Relaxed point defects in CaPtCd2 (Cmcm)

Each is one defect in a periodic cell, named by the atoms that it adds and removes. Nearby atoms may have rearranged, and its site needn't be the most stable one. Unless it was free, the lattice is the bulk crystal's, which may come from another functional.

One Ca vacancy (Ca11Cd24Pt12), relaxed in r2SCAN:
47
Lattice="0 10.0918 0 6.4823 -5.0459 -8.1499 -6.4823 5.0459 -8.1499" pbc="T T T"
Cd 0 3.46 -15.825
Pt 0 7.731 -14.262
Cd 2.113 -1.401 -12.691
Cd 0 3.46 -12.7
Cd -2.113 8.691 -12.691
Cd 2.13 1.44 -11.822
Cd 0 6.46 -11.788
Cd -2.13 11.532 -11.822
Ca 4.31 -0.657 -10.201
Pt 0 2.281 -10.162
Pt 4.323 2.279 -10.168
Ca -2.172 4.389 -10.174
Ca 2.172 4.389 -10.174
Pt -2.159 7.325 -10.207
Pt 2.159 7.325 -10.207
Ca -4.31 9.435 -10.201
Ca 0 9.446 -10.192
Pt -4.323 12.371 -10.168
Cd 2.167 1.444 -8.574
Cd -4.353 6.486 -8.552
Cd 0 6.493 -8.589
Cd 4.353 6.486 -8.552
Cd -2.167 11.536 -8.574
Cd 2.149 -1.433 -7.735
Cd -4.369 3.645 -7.684
Cd 0 3.615 -7.697
Cd 4.369 3.645 -7.684
Cd -2.149 8.658 -7.735
Pt 4.264 -2.235 -6.112
Ca 4.339 0.639 -6.112
Ca 0 0.669 -6.112
Pt -2.185 2.789 -6.112
Pt 2.185 2.789 -6.112
Ca -2.165 5.715 -6.112
Ca 2.165 5.715 -6.112
Pt 0 7.825 -6.112
Pt -4.264 7.857 -6.112
Ca -4.339 10.731 -6.112
Cd 2.149 -1.433 -4.489
Cd 0 3.615 -4.528
Cd -2.149 8.658 -4.489
Cd 2.167 1.444 -3.651
Cd -2.167 11.536 -3.651
Cd 0 6.493 -3.636
Pt 0 2.281 -2.062
Ca 0 9.446 -2.033
Cd 0 6.46 -0.437
